Relaxed structures from a DFT study of N on O's site in amorphous In-Ga oxide (In:Ga = 3:1)

They can include metastable forms and reference structures, such as a clean host or a free molecule. Learned potentials proposed many of the starting structures, and made any amorphous part.

A periodic cell (Ga18In54NO107, charge -1), relaxed in r2SCAN:
180
Lattice="13.2629 0 0 0 13.2629 0 0 0 13.2629" pbc="T T T"
O 4.349 10.013 0.125
O 9.062 1.197 0.195
O 1.484 1.35 0.212
O 5.216 7.465 0.416
Ga 7.281 1.524 0.459
O 10.65 8.772 0.495
O 4.05 12.663 0.804
O 0.69 4.193 0.918
O 7.73 9.072 0.982
O 12.324 11.724 0.987
In 7.38 4.791 1.077
O 0.98 9.284 1.118
O 9.468 11.388 1.121
In 12.016 5.048 1.183
In 2.585 10.79 1.16
In 10.327 2.284 1.422
In 4.021 6.094 1.484
In 9.155 7.562 1.513
O 2.016 6.739 1.599
In 5.627 9.198 1.644
O 6.352 11.377 1.638
O 2.938 2.911 1.719
O 5.51 4.699 1.822
In 11.189 10.2 1.968
O 6.56 1.351 2.148
O 8.663 3.542 2.217
O 10.616 6.198 2.156
O 1.521 12.235 2.327
In 1.716 1.287 2.387
O 11.647 3.419 2.399
In 8.129 10.68 2.637
In 5.271 12.952 2.576
In 4.66 3.108 2.817
In 1.453 4.657 2.79
O 7.879 6.32 2.753
In 0.583 7.887 2.755
O 3.554 10.309 3.043
Ga 13.016 12.27 3.028
O 13.035 0.843 3.081
O 4.646 7.655 3.055
O 9.631 9.175 3.078
O 9.897 1.313 3.252
O 3.52 0.607 3.388
O 11.279 11.774 3.416
O 3.418 4.927 3.484
O 13.229 5.995 3.48
O 12.445 9.257 3.503
In 9.583 5.107 3.578
O 6.659 9.352 3.594
In 7.916 2.175 3.828
O 1.031 3.032 4.019
In 6.537 7.187 4.031
Ga 3.522 8.703 4.138
In 2.711 12.008 4.128
Ga 10.023 12.934 4.099
In 12.186 2.388 4.225
O 8.446 12.029 4.173
O 5.809 2.521 4.392
O 1.7 8.577 4.374
O 5.605 12.072 4.46
O 0.563 11.634 4.744
In 10.76 8.812 4.81
O 11.06 4.133 4.88
O 8.356 3.985 4.977
O 5.794 5.454 5.04
O 10.064 6.764 5.047
Ga 5.954 10.336 5.018
Ga 3.94 5.274 5.235
Ga 0.302 9.785 5.242
In 12.223 5.831 5.471
O 10.956 0.218 5.618
O 8.314 1.145 5.609
O 4.478 9.383 5.579
O 3.484 7.005 5.739
O 12.675 7.846 5.861
O 2.663 1.332 5.975
O 6.98 7.715 5.998
In 7.082 12.77 5.953
In 4.688 2.023 6.083
In 1.525 3.136 6.123
Ga 6.965 4.545 6.105
O 11.912 10.324 6.078
O 3.007 11.788 6.098
O 12.739 2.426 6.289
N 3.564 3.884 6.402
O 0.859 5.29 6.526
In 1.488 7.384 6.474
O 9.524 9.244 6.491
O 6.932 10.699 6.516
In 9.895 4.005 6.634
In 12.352 12.294 6.698
In 8.863 7.195 6.769
O 1.375 9.465 6.826
O 5.459 0.358 6.989
Ga 9.688 0.664 7.003
In 5.127 7.78 6.966
Ga 2.424 13.231 7.069
O 6.312 3.252 7.249
O 8.23 5.223 7.331
O 11.21 5.435 7.349
O 8.655 12.448 7.445
Ga 8.538 10.531 7.528
In 3.071 10.359 7.581
O 0.668 0.075 7.723
O 9.466 2.379 7.825
In 11.45 9.376 7.948
O 5.352 6.071 8.095
O 11.203 0.25 8.207
In 12.608 1.908 8.293
In 4.524 4.083 8.304
O 4.673 9.313 8.332
O 1.193 3.082 8.356
Ga 1.259 5.077 8.481
O 1.945 6.882 8.466
O 10.028 7.564 8.503
O 12.551 11.136 8.646
O 3.091 12.381 8.604
O 7.537 9.102 8.789
In 7.69 2.98 8.881
Ga 11.569 6.359 8.919
O 9.864 10.456 8.925
In 4.99 0.092 9.019
O 4.103 2.023 8.984
O 12.55 7.972 9.008
O 6.402 11.801 9.324
O 12.95 5.131 9.414
Ga 6.044 10.006 9.404
In 0.988 12.148 9.536
O 1.98 10.177 9.587
O 2.911 4.608 9.684
O 6.736 1.326 9.841
Ga 8.83 8.198 9.758
In 6.199 6.1 9.949
In 1.167 8.19 9.928
In 10.961 12.031 9.868
O 6.03 4.018 9.982
In 2.395 2.522 10.067
O 12.126 2.179 10.3
O 8.091 6.545 10.303
O 8.951 3.482 10.527
O 1.718 0.623 10.65
In 7.652 12.897 10.704
O 11.054 6.219 10.769
O 9.66 0.17 10.908
O 5.288 9.52 11.014
O 4.584 6.638 11.059
O 12.794 12.524 11.066
Ga 3.05 5.615 11.248
In 3.309 10.513 11.188
O 4.344 12.356 11.199
O 1.357 6.394 11.281
O 9.527 8.615 11.346
In 10.328 2.182 11.371
In 5.677 2.466 11.412
In 12.867 4.905 11.478
In 9.343 5.269 11.532
O 1.061 3.328 11.634
O 13.211 8.978 11.658
O 2.758 8.534 11.785
In 0.05 1.29 11.869
O 3.674 2.273 11.939
O 10.797 11.064 11.897
O 7.495 11.24 11.932
In 11.406 7.961 11.966
Ga 4.589 8.191 12.127
In 3.011 0.261 12.432
O 6.417 0.533 12.419
In 13.055 10.917 12.476
O 1.88 11.477 12.492
O 11.025 4.063 12.554
In 8.977 10.044 12.734
O 3.25 4.918 12.941
In 5.678 11.751 12.88
O 11.543 1.278 13.016
O 6.915 3.186 12.971
In 1.244 7.642 13.041
O 12.617 6.528 13.059
Ga 2.172 3.346 13.244
In 10.494 12.734 13.156
O 8.559 6.055 13.252

A periodic cell (Ga18In54NO107, charge -1), relaxed in HSE06:
180
Lattice="13.2629 0 0 0 13.2629 0 0 0 13.2629" pbc="T T T"
Ga 2.139 3.348 0.02
O 4.33 10.031 0.127
O 9.079 1.206 0.157
O 1.488 1.337 0.199
O 5.195 7.493 0.406
Ga 7.298 1.498 0.462
O 10.65 8.772 0.484
O 4.026 12.684 0.813
O 12.274 11.693 0.86
O 0.686 4.195 0.967
O 7.743 9.059 0.964
In 7.395 4.774 1.079
In 11.986 4.997 1.143
O 0.989 9.242 1.134
O 9.462 11.383 1.091
In 2.552 10.772 1.158
In 10.304 2.238 1.449
In 4.02 6.125 1.466
In 9.171 7.558 1.501
O 2.016 6.729 1.612
In 5.64 9.206 1.618
O 6.341 11.361 1.629
O 2.938 2.856 1.744
O 5.512 4.735 1.795
In 11.221 10.222 1.94
O 10.602 6.149 2.121
O 6.621 1.277 2.155
O 8.666 3.537 2.22
In 1.786 1.169 2.325
O 11.648 3.37 2.381
O 1.467 12.163 2.375
In 8.14 10.668 2.601
In 5.277 12.944 2.576
In 4.631 3.208 2.831
In 1.444 4.716 2.811
O 7.898 6.326 2.755
In 0.593 7.913 2.783
O 4.658 7.653 3.043
O 9.666 9.189 3.041
O 3.551 10.298 3.022
O 13.166 0.874 3.211
O 9.819 1.251 3.211
Ga 13.055 12.305 3.237
O 3.5 0.497 3.403
O 11.308 11.823 3.36
O 3.422 4.949 3.489
O 13.237 6.047 3.51
O 12.447 9.284 3.514
In 9.585 5.113 3.581
O 6.679 9.335 3.562
In 7.899 2.162 3.811
In 6.537 7.183 4.014
O 1.029 3.191 4.118
Ga 3.542 8.704 4.123
In 2.733 11.932 4.146
Ga 10.004 12.916 4.101
In 12.29 2.487 4.233
O 8.48 11.938 4.182
O 5.768 2.503 4.347
O 1.727 8.597 4.379
O 5.642 12.051 4.442
In 10.751 8.857 4.791
O 11.078 4.172 4.875
O 0.578 11.615 4.854
O 8.366 3.968 4.962
O 5.809 5.444 5.024
O 10.106 6.802 5.032
Ga 5.997 10.316 4.995
Ga 3.958 5.283 5.247
Ga 0.301 9.732 5.302
In 12.242 5.87 5.478
O 4.522 9.362 5.542
O 10.938 0.16 5.626
O 8.308 1.104 5.56
O 3.5 7 5.767
O 12.751 7.865 5.861
In 7.074 12.756 5.944
O 2.669 1.362 6.003
O 6.984 7.7 5.978
In 4.688 2.045 6.075
Ga 6.991 4.556 6.096
O 11.907 10.308 6.101
O 3.036 11.787 6.112
In 1.541 3.166 6.176
O 12.736 2.445 6.315
N 3.586 3.895 6.414
In 1.526 7.378 6.517
O 9.517 9.254 6.471
O 6.939 10.694 6.51
In 9.913 4.024 6.625
O 0.867 5.311 6.577
In 8.882 7.218 6.736
In 12.334 12.281 6.73
O 1.421 9.45 6.852
O 5.477 0.392 6.969
Ga 9.675 0.662 6.984
In 5.149 7.79 6.963
Ga 2.415 13.233 7.051
O 6.335 3.28 7.255
O 8.266 5.262 7.275
O 11.218 5.461 7.34
O 8.631 12.462 7.439
Ga 8.54 10.543 7.515
In 3.072 10.382 7.617
O 0.664 0.07 7.716
O 9.43 2.392 7.773
In 11.434 9.392 7.972
O 5.349 6.089 8.113
O 11.194 0.268 8.197
In 12.614 1.901 8.296
In 4.533 4.087 8.307
O 4.686 9.335 8.299
O 1.185 3.09 8.389
Ga 1.252 5.09 8.514
O 1.937 6.893 8.514
O 10.009 7.582 8.494
O 12.545 11.152 8.646
O 3.088 12.402 8.598
O 7.537 9.132 8.816
In 7.687 2.95 8.888
Ga 11.558 6.38 8.916
O 9.872 10.494 8.886
In 4.991 0.118 8.982
O 4.091 2.031 8.964
O 12.542 7.988 9.002
O 6.365 11.822 9.339
O 12.936 5.152 9.427
Ga 6.032 10.022 9.408
In 0.987 12.164 9.525
O 1.968 10.196 9.614
O 2.914 4.603 9.695
Ga 8.805 8.175 9.761
In 10.936 12.063 9.847
O 6.719 1.326 9.854
In 1.15 8.2 9.946
O 6.032 4.007 9.987
In 6.176 6.083 9.965
In 2.407 2.523 10.078
O 12.117 2.164 10.293
O 8.062 6.535 10.309
O 8.955 3.473 10.523
O 1.708 0.632 10.652
In 7.628 12.892 10.72
O 11.024 6.233 10.756
O 9.62 0.197 10.851
O 5.239 9.503 10.988
O 12.787 12.531 11.033
O 4.575 6.609 11.088
In 3.286 10.51 11.223
O 4.321 12.336 11.224
Ga 3.035 5.595 11.267
O 1.353 6.387 11.3
O 9.52 8.619 11.334
In 10.323 2.167 11.371
In 5.687 2.463 11.428
In 12.861 4.905 11.469
In 9.337 5.261 11.515
O 1.054 3.327 11.657
O 13.185 8.96 11.66
O 2.732 8.527 11.8
O 10.739 11.092 11.827
In 0.043 1.291 11.857
O 3.69 2.253 11.914
O 7.456 11.228 11.929
In 11.385 7.945 11.974
Ga 4.563 8.186 12.11
In 3.015 0.261 12.415
O 6.419 0.523 12.424
In 13.032 10.914 12.398
O 11.047 4.069 12.52
O 1.854 11.467 12.506
In 8.966 10.051 12.71
In 5.653 11.76 12.888
O 11.543 1.27 12.998
O 6.902 3.164 12.998
O 3.231 4.898 12.961
O 12.604 6.503 13.047
In 1.221 7.621 13.055
In 10.524 12.713 13.146
O 8.562 6.026 13.243
